Relaxed structures from a DFT study of an N vacancy near the interface of pseudomorphic Al0.25Ga0.75N on GaN(0001)

They can include metastable forms and reference structures, such as a clean host or a free molecule. Learned potentials proposed many of the starting structures, and made any amorphous part.

A periodic cell (Al20Ga140N159, net moment 1 μB), relaxed in r2SCAN:
319
Lattice="12.7344 0 0 0 11.0283 0 0 0 25.7721" pbc="T T T"
N -0.001 1.843 0.711
N 3.181 1.841 0.663
N 6.366 1.844 0.711
N 9.551 1.841 0.663
N 1.589 4.598 0.711
N 4.776 4.598 0.713
N 7.957 4.598 0.712
N 11.143 4.598 0.711
N -0.001 7.357 0.67
N 3.183 7.359 0.714
N 6.366 7.356 0.668
N 9.549 7.359 0.714
N 1.593 10.114 0.709
N 4.773 10.113 0.712
N 7.959 10.113 0.712
N 11.139 10.114 0.709
Ga 1.596 0.926 1.337
Ga 4.768 0.927 1.335
Ga 7.963 0.926 1.335
Ga 11.136 0.926 1.337
Ga -0.001 3.68 1.347
Ga 3.182 3.673 1.335
Ga 6.366 3.68 1.349
Ga 9.55 3.673 1.335
Ga 1.586 6.44 1.337
Ga 4.779 6.44 1.338
Ga 7.953 6.44 1.337
Ga 11.146 6.44 1.337
Ga -0.001 9.19 1.335
Ga 3.182 9.195 1.348
Ga 6.366 9.188 1.337
Ga 9.55 9.195 1.348
N 1.592 0.922 3.293
N 4.772 0.922 3.292
N 7.96 0.922 3.292
N 11.139 0.922 3.293
N 3.182 3.675 3.292
N 6.366 3.678 3.301
N 9.549 3.675 3.292
N 12.733 3.678 3.3
N 1.589 6.436 3.294
N 4.776 6.436 3.294
N 7.956 6.436 3.294
N 11.143 6.436 3.294
N 3.182 9.192 3.3
N 6.366 9.19 3.294
N 9.55 9.192 3.3
N 12.733 9.191 3.292
Ga 3.182 1.84 3.934
Ga 6.366 1.839 3.93
Ga 9.549 1.84 3.934
Ga 12.733 1.839 3.93
Ga 1.591 4.597 3.93
Ga 4.773 4.597 3.93
Ga 7.959 4.597 3.93
Ga 11.14 4.597 3.93
Ga -0.001 7.354 3.933
Ga 3.182 7.353 3.93
Ga 6.366 7.354 3.935
Ga 9.55 7.353 3.93
Ga 1.59 10.111 3.931
Ga 4.775 10.112 3.93
Ga 7.957 10.112 3.93
Ga 11.142 10.111 3.93
N 3.183 1.838 5.888
N 6.366 1.837 5.886
N 9.549 1.838 5.888
N 12.733 1.837 5.887
N 1.591 4.594 5.887
N 4.774 4.595 5.887
N 7.958 4.595 5.887
N 11.141 4.594 5.887
N -0.001 7.351 5.888
N 3.183 7.351 5.887
N 6.366 7.351 5.889
N 9.549 7.351 5.887
N 1.59 10.109 5.887
N 4.774 10.109 5.886
N 7.957 10.109 5.886
N 11.142 10.109 5.887
Ga 1.59 0.918 6.523
Ga 4.775 0.918 6.523
Ga 7.957 0.918 6.523
Ga 11.141 0.918 6.523
Ga 3.182 3.676 6.523
Ga 6.366 3.675 6.524
Ga 9.549 3.676 6.523
Ga 12.733 3.675 6.523
Ga 1.591 6.432 6.523
Ga 4.774 6.432 6.524
Ga 7.958 6.432 6.524
Ga 11.141 6.432 6.523
Ga 3.183 9.189 6.523
Ga 6.366 9.19 6.523
Ga 9.549 9.189 6.523
Ga 12.733 9.189 6.523
N 1.591 0.916 8.479
N 4.774 0.916 8.478
N 7.957 0.916 8.478
N 11.141 0.916 8.479
N 3.182 3.674 8.479
N 6.366 3.674 8.482
N 9.549 3.674 8.479
N 12.733 3.673 8.481
N 1.591 6.429 8.479
N 4.774 6.43 8.48
N 7.958 6.43 8.48
N 11.141 6.43 8.479
N 3.183 9.186 8.48
N 6.366 9.187 8.479
N 9.548 9.186 8.48
N 12.733 9.186 8.478
Ga 3.183 1.836 9.113
Ga 6.366 1.834 9.117
Ga 9.548 1.836 9.113
Ga 12.733 1.833 9.115
Ga 1.592 4.592 9.116
Ga 4.773 4.592 9.118
Ga 7.959 4.592 9.118
Ga 11.14 4.592 9.116
Ga 3.182 7.347 9.117
Ga 6.366 7.349 9.115
Ga 9.549 7.347 9.117
Ga 12.733 7.347 9.115
Ga 1.59 10.105 9.113
Ga 4.775 10.107 9.116
Ga 7.956 10.107 9.116
Ga 11.142 10.105 9.113
N 3.184 1.836 11.066
N 6.366 1.832 11.073
N 9.547 1.835 11.066
N 12.733 1.829 11.072
N 1.593 4.59 11.074
N 4.771 4.591 11.076
N 7.96 4.591 11.075
N 11.139 4.59 11.074
N -0.001 7.344 11.07
N 3.182 7.342 11.075
N 6.366 7.347 11.069
N 9.55 7.342 11.074
N 1.589 10.103 11.068
N 4.777 10.106 11.072
N 7.955 10.106 11.072
N 11.143 10.102 11.068
Ga 1.596 0.912 11.703
Ga 4.773 0.915 11.711
Ga 7.958 0.915 11.711
Ga 11.136 0.912 11.703
Ga 3.181 3.67 11.715
Ga 6.366 3.672 11.704
Ga 9.55 3.67 11.715
Ga 12.733 3.67 11.699
Ga 1.589 6.426 11.715
Ga 4.776 6.428 11.714
Ga 7.955 6.428 11.714
Ga 11.143 6.426 11.715
Ga 3.183 9.184 11.698
Ga 6.366 9.184 11.711
Ga 9.548 9.184 11.698
Ga 12.733 9.182 11.707
N 3.185 9.181 13.645
N 9.547 9.181 13.645
N 1.629 0.925 13.66
N 4.744 0.933 13.671
N 7.988 0.933 13.671
N 11.102 0.924 13.66
N 3.177 3.637 13.679
N 9.553 3.637 13.679
N 6.365 3.672 13.653
N 12.733 3.663 13.65
N 1.559 6.437 13.68
N 4.806 6.443 13.674
N 7.926 6.443 13.674
N 11.173 6.437 13.679
N 6.366 9.149 13.671
N 12.733 9.145 13.666
Al 3.183 1.832 14.276
Ga 6.366 1.834 14.291
Al 9.549 1.832 14.275
Ga 12.733 1.813 14.258
Ga 1.583 4.582 14.299
Ga 4.772 4.589 14.296
Ga 7.959 4.589 14.296
Ga 11.148 4.582 14.298
Al -0.001 7.345 14.276
Ga 3.184 7.345 14.289
Al 6.366 7.347 14.278
Ga 9.548 7.344 14.289
Ga 1.593 10.098 14.282
Ga 4.774 10.104 14.288
Ga 7.958 10.104 14.288
Ga 11.139 10.097 14.282
N 3.182 1.838 16.168
N 9.55 1.837 16.168
N 12.732 1.823 16.208
N 6.366 1.874 16.246
N -0.001 7.347 16.165
N 6.366 7.349 16.172
N 3.182 7.379 16.242
N 9.55 7.377 16.242
N 1.625 10.075 16.235
N 4.743 10.09 16.244
N 7.989 10.09 16.244
N 11.107 10.074 16.235
N 1.534 4.557 16.281
N 4.797 4.571 16.255
N 7.934 4.57 16.255
N 11.196 4.557 16.279
Ga 1.607 0.901 16.842
Ga 11.123 0.899 16.842
Al 12.73 3.596 16.829
Al 3.185 9.184 16.845
Al 9.546 9.182 16.845
Ga 12.733 9.179 16.847
Ga 4.768 0.923 16.851
Ga 7.963 0.923 16.851
Ga 3.171 3.663 16.87
Al 6.365 3.675 16.852
Ga 9.559 3.663 16.869
Ga 1.58 6.439 16.855
Ga 4.78 6.434 16.853
Ga 7.952 6.433 16.853
Ga 11.153 6.438 16.854
Ga 6.366 9.183 16.851
N 6.366 3.69 18.744
N 3.192 9.201 18.734
N 9.54 9.194 18.734
N 1.639 0.921 18.791
N 11.085 0.913 18.791
N 4.737 0.961 18.806
N 7.993 0.959 18.806
N 3.107 3.666 18.823
N 9.625 3.663 18.822
N 1.568 6.507 18.8
N 4.809 6.458 18.808
N 7.924 6.456 18.808
N 11.169 6.499 18.799
N 6.366 9.162 18.807
N 12.733 9.167 18.801
Ga 12.726 1.889 19.296
Al 3.165 1.854 19.409
Ga 6.365 1.857 19.413
Al 9.564 1.851 19.409
Ga 4.754 4.601 19.414
Ga 7.978 4.599 19.414
Ga 11.285 4.641 19.427
Ga 1.452 4.651 19.431
Al 0 7.377 19.41
Ga 3.195 7.375 19.415
Al 6.367 7.358 19.412
Ga 9.54 7.369 19.415
Ga 1.598 10.106 19.411
Ga 4.768 10.124 19.41
Ga 7.964 10.121 19.41
Ga 11.131 10.102 19.411
N 3.183 1.849 21.296
N 9.549 1.848 21.296
N 12.733 1.904 21.308
N 0 7.365 21.299
N 6.367 7.36 21.3
N 6.366 1.884 21.37
N 1.559 4.592 21.391
N 4.806 4.585 21.368
N 7.927 4.584 21.368
N 11.176 4.589 21.387
N 3.185 7.402 21.372
N 9.549 7.4 21.371
N 1.623 10.1 21.367
N 4.742 10.101 21.367
N 7.991 10.1 21.367
N 11.109 10.098 21.368
Ga 1.587 0.94 21.948
Ga 11.145 0.939 21.948
Ga 4.766 0.933 21.972
Ga 7.966 0.932 21.971
Al 0 3.684 21.973
Ga 3.182 3.677 21.97
Al 6.366 3.685 21.97
Ga 9.551 3.676 21.968
Ga 4.781 6.446 21.975
Ga 7.952 6.445 21.975
Ga 1.585 6.455 21.98
Ga 11.149 6.453 21.978
Ga -0.001 9.195 21.974
Al 3.183 9.203 21.975
Ga 6.366 9.192 21.972
Al 9.549 9.201 21.974
N 1.621 0.949 23.913
N 4.739 0.946 23.928
N 7.993 0.946 23.928
N 11.111 0.948 23.913
N 3.183 3.642 23.929
N 9.55 3.642 23.927
N -0.001 3.679 23.866
N 6.366 3.684 23.864
N 1.556 6.463 23.934
N 4.809 6.46 23.931
N 7.923 6.46 23.93
N 11.177 6.462 23.933
N -0.001 9.157 23.93
N 3.183 9.198 23.867
N 6.366 9.156 23.929
N 9.549 9.198 23.866
Ga -0.001 1.847 24.53
Al 3.18 1.844 24.535
Ga 6.366 1.85 24.53
Al 9.553 1.844 24.534
Ga 1.587 4.598 24.529
Ga 4.778 4.598 24.532
Ga 7.955 4.598 24.531
Ga 11.146 4.598 24.529
Al -0.001 7.361 24.544
Ga 3.183 7.365 24.534
Al 6.366 7.359 24.541
Ga 9.549 7.364 24.533
Ga 1.594 10.118 24.526
Ga 4.771 10.114 24.532
Ga 7.961 10.114 24.531
Ga 11.138 10.117 24.526

A periodic cell (Al20Ga140N159, charge +3), relaxed in r2SCAN:
319
Lattice="12.7344 0 0 0 11.0283 0 0 0 25.7721" pbc="T T T"
N -0.001 1.842 0.717
N 3.182 1.838 0.676
N 6.366 1.84 0.718
N 9.55 1.838 0.676
N 1.587 4.593 0.717
N 4.775 4.594 0.719
N 7.957 4.594 0.72
N 11.145 4.593 0.717
N -0.001 7.353 0.677
N 3.182 7.354 0.72
N 6.366 7.351 0.67
N 9.55 7.354 0.72
N 1.591 10.109 0.721
N 4.772 10.108 0.717
N 7.96 10.108 0.717
N 11.141 10.109 0.721
Ga 1.596 0.923 1.357
Ga 4.77 0.921 1.355
Ga 7.962 0.921 1.355
Ga 11.136 0.923 1.357
Ga 3.182 3.67 1.357
Ga 6.366 3.675 1.367
Ga 9.55 3.67 1.357
Ga 12.733 3.676 1.371
Ga 1.585 6.436 1.357
Ga 4.781 6.437 1.355
Ga 7.951 6.437 1.355
Ga 11.146 6.436 1.357
Ga -0.001 9.184 1.36
Ga 3.183 9.191 1.367
Ga 6.366 9.184 1.352
Ga 9.548 9.191 1.367
N 1.591 0.921 3.303
N 4.771 0.92 3.301
N 7.96 0.92 3.301
N 11.141 0.921 3.303
N 3.181 3.674 3.303
N 6.366 3.676 3.309
N 9.551 3.674 3.303
N 12.733 3.676 3.312
N 1.588 6.433 3.303
N 4.775 6.434 3.301
N 7.956 6.434 3.301
N 11.144 6.433 3.303
N 3.181 9.19 3.309
N 6.366 9.188 3.298
N 9.55 9.19 3.309
N 12.733 9.188 3.305
Ga -0.001 1.838 3.946
Ga 3.182 1.838 3.947
Ga 6.366 1.837 3.94
Ga 9.55 1.838 3.947
Ga 1.591 4.595 3.946
Ga 4.773 4.595 3.942
Ga 7.959 4.595 3.942
Ga 11.141 4.595 3.946
Ga -0.001 7.351 3.948
Ga 3.182 7.351 3.942
Ga 6.366 7.353 3.942
Ga 9.55 7.351 3.942
Ga 1.59 10.111 3.943
Ga 4.776 10.109 3.94
Ga 7.957 10.109 3.94
Ga 11.142 10.111 3.943
N -0.001 1.84 5.9
N 3.181 1.839 5.9
N 6.366 1.837 5.891
N 9.551 1.839 5.9
N 1.589 4.594 5.899
N 4.772 4.594 5.895
N 7.96 4.594 5.895
N 11.143 4.594 5.899
N -0.001 7.35 5.901
N 3.181 7.351 5.895
N 6.366 7.352 5.892
N 9.552 7.351 5.895
N 1.59 10.111 5.896
N 4.775 10.109 5.891
N 7.957 10.109 5.891
N 11.142 10.111 5.896
Ga 1.589 0.92 6.53
Ga 4.775 0.918 6.522
Ga 7.957 0.918 6.522
Ga 11.143 0.92 6.53
Ga 3.181 3.677 6.53
Ga 6.366 3.675 6.522
Ga 9.551 3.677 6.53
Ga 12.733 3.676 6.534
Ga 1.591 6.431 6.53
Ga 4.775 6.433 6.523
Ga 7.957 6.433 6.523
Ga 11.14 6.431 6.53
Ga -0.001 9.191 6.523
Ga 3.183 9.191 6.523
Ga 6.366 9.19 6.523
Ga 9.549 9.191 6.523
N 1.586 0.921 8.493
N 4.775 0.918 8.479
N 7.957 0.918 8.479
N 11.146 0.921 8.493
N 3.179 3.679 8.492
N 6.366 3.675 8.481
N 9.553 3.679 8.492
N 12.733 3.676 8.502
N 1.591 6.428 8.493
N 4.775 6.434 8.479
N 7.957 6.434 8.479
N 11.14 6.428 8.493
N 3.183 9.191 8.482
N 6.366 9.191 8.479
N 9.549 9.191 8.482
N 12.733 9.19 8.481
Ga -0.001 1.84 9.123
Ga 3.186 1.836 9.102
Ga 6.366 1.836 9.105
Ga 9.546 1.836 9.102
Ga 1.589 4.594 9.123
Ga 4.776 4.598 9.103
Ga 7.956 4.598 9.103
Ga 11.143 4.594 9.123
Ga -0.001 7.354 9.102
Ga 3.187 7.352 9.104
Ga 6.366 7.354 9.103
Ga 9.545 7.352 9.104
Ga 1.59 10.106 9.104
Ga 4.777 10.11 9.105
Ga 7.955 10.11 9.105
Ga 11.142 10.106 9.104
N -0.001 1.843 11.114
N 3.188 1.835 11.063
N 6.366 1.836 11.069
N 9.544 1.835 11.063
N 1.586 4.592 11.113
N 4.776 4.599 11.067
N 7.957 4.599 11.067
N 11.146 4.592 11.113
N -0.001 7.357 11.065
N 3.188 7.351 11.068
N 6.366 7.353 11.064
N 9.544 7.351 11.068
N 1.59 10.106 11.069
N 4.779 10.11 11.069
N 7.954 10.11 11.069
N 11.142 10.106 11.069
Ga 1.608 0.909 11.681
Ga 4.779 0.916 11.693
Ga 7.953 0.916 11.693
Ga 11.123 0.909 11.681
Ga 3.2 3.667 11.68
Ga 6.366 3.674 11.679
Ga 9.531 3.667 11.68
Ga 12.733 3.676 11.722
Ga 4.78 6.435 11.692
Ga 7.952 6.435 11.692
Ga 1.593 6.453 11.681
Ga 11.139 6.453 11.681
Ga -0.001 9.193 11.692
Ga 3.189 9.191 11.68
Ga 6.366 9.187 11.694
Ga 9.543 9.191 11.68
N 6.366 3.671 13.638
N 3.191 9.192 13.639
N 9.54 9.192 13.639
N 1.642 0.918 13.655
N 4.747 0.935 13.664
N 7.985 0.936 13.664
N 11.09 0.918 13.655
N 3.208 3.632 13.655
N 9.524 3.632 13.655
N 4.808 6.449 13.665
N 7.924 6.449 13.665
N 1.567 6.479 13.656
N 11.165 6.479 13.656
N 6.366 9.154 13.664
N 12.733 9.158 13.667
N 12.733 3.676 13.839
Ga -0.001 1.727 14.201
Ga 1.687 4.65 14.201
Ga 11.045 4.65 14.201
Al 3.196 1.831 14.253
Ga 6.366 1.835 14.266
Al 9.536 1.831 14.254
Ga 4.794 4.599 14.265
Ga 7.938 4.598 14.265
Al -0.001 7.362 14.253
Ga 3.202 7.367 14.265
Al 6.366 7.356 14.256
Ga 9.53 7.367 14.265
Ga 1.602 10.09 14.265
Ga 4.782 10.112 14.267
Ga 7.95 10.112 14.267
Ga 11.13 10.09 14.265
Al 12.733 3.676 16.068
N -0.001 1.841 16.216
N 3.181 1.839 16.161
N 9.551 1.839 16.161
N 6.366 1.872 16.233
N 1.588 4.594 16.216
N 4.806 4.577 16.235
N 7.926 4.577 16.235
N 11.144 4.594 16.216
N -0.001 7.349 16.162
N 3.185 7.388 16.235
N 6.366 7.353 16.16
N 9.548 7.388 16.235
N 1.622 10.089 16.236
N 4.745 10.094 16.233
N 7.987 10.094 16.233
N 11.11 10.089 16.236
Ga 1.605 0.917 16.808
Ga 4.775 0.918 16.83
Ga 7.957 0.918 16.83
Ga 11.127 0.917 16.808
Ga 3.192 3.665 16.808
Al 6.366 3.67 16.816
Ga 9.54 3.665 16.808
Ga 1.589 6.446 16.808
Ga 4.785 6.438 16.824
Ga 7.947 6.437 16.824
Ga 11.143 6.446 16.808
Ga -0.001 9.186 16.825
Al 3.191 9.193 16.816
Ga 6.366 9.185 16.83
Al 9.541 9.193 16.816
N 6.366 3.662 18.716
N 3.195 9.197 18.716
N 9.537 9.197 18.716
N 1.631 0.934 18.783
N 4.736 0.944 18.794
N 7.996 0.944 18.794
N 11.101 0.934 18.783
N 3.185 3.631 18.782
N 9.546 3.631 18.782
N 4.809 6.449 18.793
N 7.923 6.448 18.793
N 1.558 6.462 18.783
N 11.174 6.462 18.783
N 12.733 9.145 18.796
N 6.366 9.155 18.793
Al 3.194 1.831 19.419
Ga 6.366 1.833 19.41
Al 9.538 1.831 19.419
Ga 4.832 4.599 19.411
Ga 7.899 4.599 19.411
Al -0.001 7.356 19.42
Ga 3.229 7.4 19.411
Al 6.366 7.362 19.405
Ga 9.503 7.4 19.411
Ga 1.619 10.053 19.412
Ga 4.783 10.117 19.41
Ga 7.949 10.117 19.41
Ga 11.113 10.053 19.412
Ga -0.001 1.469 19.528
Ga 1.91 4.78 19.528
Ga 10.822 4.78 19.528
N 3.184 1.838 21.295
N 9.549 1.837 21.295
N 6.366 7.35 21.289
N -0.001 7.356 21.295
N -0.001 1.871 21.36
N 6.366 1.876 21.36
N 1.562 4.58 21.36
N 4.805 4.574 21.357
N 7.927 4.574 21.357
N 11.17 4.58 21.359
N 3.18 7.389 21.357
N 9.552 7.389 21.357
N 1.624 10.093 21.358
N 4.742 10.089 21.359
N 7.99 10.089 21.359
N 11.108 10.093 21.358
Ga 1.634 0.91 22.014
Ga 4.779 0.915 21.987
Ga 7.953 0.915 21.987
Ga 11.098 0.91 22.014
Ga 3.213 3.645 22.014
Ga 9.519 3.644 22.014
Al 6.366 3.67 21.987
Al 12.733 3.677 21.971
Ga 4.787 6.439 21.988
Ga 7.945 6.439 21.988
Ga 1.581 6.475 22.014
Ga 11.151 6.475 22.014
Ga -0.001 9.192 21.993
Al 3.191 9.193 21.987
Ga 6.366 9.18 21.983
Al 9.541 9.193 21.988
N 12.733 3.676 23.843
N 1.625 0.94 23.937
N 4.739 0.939 23.928
N 7.993 0.94 23.928
N 11.107 0.939 23.937
N 3.181 3.636 23.936
N 9.55 3.636 23.936
N 6.366 3.677 23.866
N 1.555 6.453 23.936
N 4.808 6.453 23.927
N 7.924 6.453 23.927
N 11.177 6.453 23.936
N 6.366 9.15 23.926
N 3.18 9.19 23.866
N 9.551 9.19 23.866
N 12.733 9.15 23.93
Ga 7.96 10.106 24.55
Ga -0.001 1.845 24.555
Al 3.188 1.835 24.567
Ga 6.366 1.843 24.552
Al 9.544 1.835 24.567
Ga 1.584 4.591 24.555
Ga 4.784 4.596 24.556
Ga 7.948 4.596 24.556
Ga 11.147 4.591 24.555
Al -0.001 7.356 24.568
Ga 3.189 7.36 24.556
Al 6.366 7.354 24.555
Ga 9.543 7.36 24.556
Ga 1.596 10.101 24.558
Ga 4.772 10.106 24.55
Ga 11.136 10.101 24.559

A periodic cell (Al20Ga140N159, net moment 1 μB), relaxed in r2SCAN:
319
Lattice="12.7344 0 0 0 11.0283 0 0 0 25.7721" pbc="T T T"
N 3.179 1.838 0.663
N 6.362 1.838 0.713
N 9.546 1.835 0.67
N 12.73 1.838 0.711
N 1.587 4.593 0.711
N 4.772 4.592 0.708
N 7.953 4.592 0.714
N 11.14 4.591 0.712
N 12.732 7.349 0.664
N 3.179 7.352 0.708
N 6.363 7.35 0.668
N 9.547 7.351 0.713
N 1.589 10.107 0.712
N 4.769 10.107 0.712
N 7.957 10.106 0.714
N 11.137 10.105 0.714
Ga 1.593 0.921 1.335
Ga 4.765 0.921 1.335
Ga 7.959 0.919 1.339
Ga 11.134 0.919 1.337
Ga 3.179 3.669 1.337
Ga 6.362 3.675 1.348
Ga 9.547 3.668 1.337
Ga 12.731 3.674 1.347
Ga 1.583 6.434 1.336
Ga 4.775 6.434 1.334
Ga 7.95 6.434 1.338
Ga 11.145 6.434 1.336
Ga 3.179 9.188 1.347
Ga 6.362 9.183 1.337
Ga 9.547 9.188 1.35
Ga 12.731 9.181 1.336
N 1.592 0.92 3.292
N 4.771 0.92 3.293
N 7.958 0.919 3.295
N 11.139 0.919 3.294
N 3.181 3.674 3.293
N 6.365 3.676 3.3
N 9.549 3.673 3.294
N 12.732 3.676 3.3
N 1.588 6.434 3.293
N 4.775 6.434 3.292
N 7.955 6.434 3.294
N 11.143 6.434 3.293
N 3.181 9.189 3.3
N 6.365 9.188 3.294
N 9.549 9.189 3.302
N 12.732 9.187 3.293
Ga 3.182 1.838 3.934
Ga 6.365 1.837 3.93
Ga 9.549 1.837 3.935
Ga 12.733 1.837 3.93
Ga 1.591 4.595 3.93
Ga 4.773 4.595 3.93
Ga 7.958 4.595 3.93
Ga 11.14 4.595 3.93
Ga 3.182 7.351 3.93
Ga 6.365 7.352 3.933
Ga 9.549 7.351 3.931
Ga 12.733 7.352 3.934
Ga 1.589 10.109 3.929
Ga 4.774 10.109 3.93
Ga 7.956 10.109 3.931
Ga 11.142 10.109 3.931
N 0 1.839 5.887
N 3.184 1.839 5.888
N 6.368 1.839 5.887
N 9.551 1.839 5.889
N 1.592 4.596 5.887
N 4.776 4.596 5.886
N 7.96 4.596 5.887
N 11.143 4.596 5.887
N 0 7.353 5.889
N 3.184 7.353 5.886
N 6.368 7.353 5.888
N 9.552 7.353 5.887
N 1.591 10.111 5.886
N 4.776 10.11 5.886
N 7.959 10.11 5.888
N 11.143 10.111 5.887
Ga 1.591 0.92 6.523
Ga 4.776 0.92 6.523
Ga 7.959 0.92 6.524
Ga 11.143 0.92 6.524
Ga 0.001 3.677 6.524
Ga 3.184 3.678 6.523
Ga 6.368 3.677 6.523
Ga 9.552 3.677 6.524
Ga 1.593 6.434 6.523
Ga 4.776 6.434 6.522
Ga 7.96 6.434 6.524
Ga 11.143 6.434 6.524
Ga 0 9.192 6.524
Ga 3.184 9.192 6.522
Ga 6.367 9.192 6.523
Ga 9.552 9.191 6.524
N 1.593 0.921 8.478
N 4.778 0.921 8.478
N 7.962 0.921 8.48
N 11.145 0.921 8.48
N 0.003 3.678 8.482
N 3.186 3.679 8.479
N 6.371 3.678 8.48
N 9.554 3.678 8.48
N 1.594 6.436 8.479
N 4.778 6.436 8.477
N 7.962 6.435 8.479
N 11.145 6.435 8.479
N 0.002 9.194 8.479
N 3.185 9.194 8.48
N 6.37 9.193 8.478
N 9.554 9.192 8.482
Ga 0.002 1.839 9.117
Ga 3.186 1.839 9.112
Ga 6.37 1.839 9.116
Ga 9.554 1.841 9.117
Ga 1.596 4.599 9.116
Ga 4.778 4.599 9.113
Ga 7.964 4.598 9.117
Ga 11.144 4.598 9.117
Ga 0.002 7.355 9.113
Ga 3.187 7.355 9.114
Ga 6.371 7.355 9.113
Ga 9.554 7.353 9.117
Ga 1.593 10.113 9.117
Ga 4.779 10.113 9.116
Ga 7.961 10.112 9.117
Ga 11.146 10.113 9.118
N 0.004 1.84 11.074
N 3.187 1.839 11.066
N 6.372 1.838 11.072
N 9.556 1.842 11.072
N 1.6 4.601 11.073
N 4.781 4.601 11.069
N 7.969 4.599 11.074
N 11.146 4.6 11.074
N 0.002 7.357 11.067
N 3.19 7.356 11.069
N 6.374 7.356 11.066
N 9.557 7.352 11.074
N 1.593 10.116 11.074
N 4.782 10.114 11.072
N 7.962 10.113 11.073
N 11.149 10.116 11.076
Ga 1.596 0.925 11.714
Ga 4.778 0.924 11.711
Ga 7.965 0.922 11.712
Ga 11.147 0.925 11.717
Ga 0.006 3.68 11.7
Ga 3.193 3.677 11.704
Ga 6.374 3.679 11.698
Ga 9.558 3.678 11.716
Ga 1.596 6.443 11.704
Ga 4.782 6.439 11.708
Ga 7.963 6.438 11.712
Ga 11.149 6.436 11.714
Ga 0.004 9.193 11.713
Ga 3.187 9.197 11.7
Ga 6.371 9.192 11.711
Ga 9.555 9.193 11.702
N 6.377 3.679 13.645
N 3.186 9.202 13.647
N 1.622 0.947 13.678
N 4.748 0.942 13.67
N 7.995 0.939 13.672
N 11.121 0.944 13.681
N 3.198 3.643 13.661
N 9.564 3.645 13.68
N 0.012 3.684 13.651
N 11.181 6.449 13.678
N 1.569 6.466 13.662
N 4.813 6.458 13.667
N 7.936 6.455 13.672
N 0.005 9.16 13.673
N 6.372 9.159 13.671
N 9.557 9.191 13.65
Al 3.188 1.843 14.275
Ga 6.372 1.842 14.288
Al 9.554 1.84 14.278
Ga 0.005 1.852 14.299
Ga 1.613 4.609 14.26
Ga 4.787 4.602 14.282
Ga 7.966 4.599 14.288
Ga 11.157 4.595 14.298
Al 0.006 7.358 14.276
Ga 3.193 7.364 14.284
Al 6.375 7.357 14.275
Ga 9.559 7.353 14.294
Ga 1.594 10.118 14.294
Ga 4.78 10.115 14.289
Ga 7.965 10.111 14.29
Ga 11.147 10.112 14.291
N 3.181 1.843 16.168
N 9.549 1.836 16.168
N 6.369 1.877 16.244
N 1.601 4.605 16.212
N 4.822 4.587 16.236
N 7.939 4.578 16.242
N 0.003 7.356 16.169
N 3.196 7.408 16.238
N 6.377 7.356 16.168
N 4.748 10.099 16.243
N 7.996 10.088 16.246
N 11.114 10.094 16.244
N 0 1.907 16.28
N 11.202 4.566 16.278
N 9.565 7.378 16.251
N 1.619 10.109 16.252
Al 0.064 3.717 16.829
Ga 3.208 3.675 16.842
Al 6.375 3.679 16.845
Ga 4.788 6.446 16.847
Ga 1.602 6.462 16.843
Al 3.184 9.208 16.848
Al 9.555 9.182 16.849
Ga 1.593 0.94 16.869
Ga 4.768 0.929 16.851
Ga 7.962 0.919 16.852
Ga 11.127 0.923 16.857
Ga 9.552 3.661 16.856
Ga 7.959 6.435 16.852
Ga 11.163 6.429 16.869
Ga -0.001 9.186 16.854
Ga 6.368 9.185 16.85
N 6.359 3.675 18.735
N 9.547 9.15 18.74
N 3.168 9.223 18.738
N 4.718 0.943 18.805
N 7.967 0.919 18.807
N 11.058 0.894 18.801
N 1.555 1 18.822
N 3.205 3.642 18.792
N 9.51 3.613 18.801
N 7.924 6.444 18.807
N 11.202 6.365 18.822
N 1.579 6.492 18.791
N 4.809 6.463 18.802
N 12.722 9.141 18.808
N 6.357 9.15 18.806
Ga 1.546 4.585 19.301
Ga 6.348 1.843 19.41
Al 9.522 1.818 19.411
Al 3.156 1.853 19.409
Ga 12.608 1.93 19.429
Ga 11.183 4.439 19.425
Ga 4.78 4.602 19.411
Ga 7.941 4.587 19.415
Al 0.003 7.333 19.41
Ga 9.565 7.311 19.415
Ga 3.189 7.382 19.411
Al 6.368 7.353 19.41
Ga 1.567 10.133 19.413
Ga 4.763 10.115 19.412
Ga 7.962 10.086 19.412
Ga 11.123 10.08 19.417
N 3.172 1.836 21.296
N 9.537 1.829 21.3
N 1.535 4.565 21.311
N 6.364 7.349 21.299
N 12.728 7.348 21.296
N 6.356 1.873 21.368
N 12.718 1.868 21.389
N 4.8 4.577 21.366
N 7.917 4.57 21.371
N 11.165 4.565 21.385
N 3.18 7.39 21.366
N 9.548 7.378 21.369
N 1.615 10.09 21.366
N 4.736 10.089 21.369
N 7.986 10.082 21.369
N 11.101 10.081 21.373
Ga 3.164 3.672 21.949
Ga 1.579 6.423 21.949
Ga 1.588 0.921 21.969
Ga 4.757 0.923 21.972
Ga 7.952 0.915 21.974
Ga 11.119 0.912 21.98
Al 6.356 3.672 21.974
Ga 9.537 3.658 21.977
Al 12.728 3.671 21.974
Ga 4.776 6.437 21.972
Ga 7.947 6.43 21.975
Ga 11.146 6.428 21.969
Al 3.175 9.19 21.971
Ga 6.359 9.179 21.974
Al 9.543 9.179 21.974
Ga 12.728 9.177 21.973
N 1.62 0.936 23.928
N 4.733 0.937 23.928
N 7.985 0.934 23.93
N 11.098 0.933 23.934
N 3.173 3.636 23.914
N 9.543 3.63 23.933
N 6.359 3.673 23.866
N 12.732 3.674 23.867
N 1.552 6.446 23.914
N 7.918 6.449 23.931
N 11.173 6.449 23.928
N 4.805 6.452 23.928
N 6.36 9.147 23.93
N 12.729 9.146 23.929
N 3.176 9.188 23.864
N 9.544 9.184 23.867
Al 3.176 1.839 24.535
Ga 6.359 1.839 24.532
Al 9.542 1.833 24.544
Ga 12.728 1.839 24.529
Ga 1.583 4.591 24.53
Ga 4.769 4.59 24.526
Ga 7.948 4.589 24.533
Ga 11.141 4.589 24.53
Al 6.361 7.349 24.541
Al 12.732 7.346 24.535
Ga 3.176 7.353 24.525
Ga 9.547 7.351 24.532
Ga 1.589 10.105 24.531
Ga 4.764 10.105 24.53
Ga 7.957 10.102 24.533
Ga 11.133 10.101 24.533
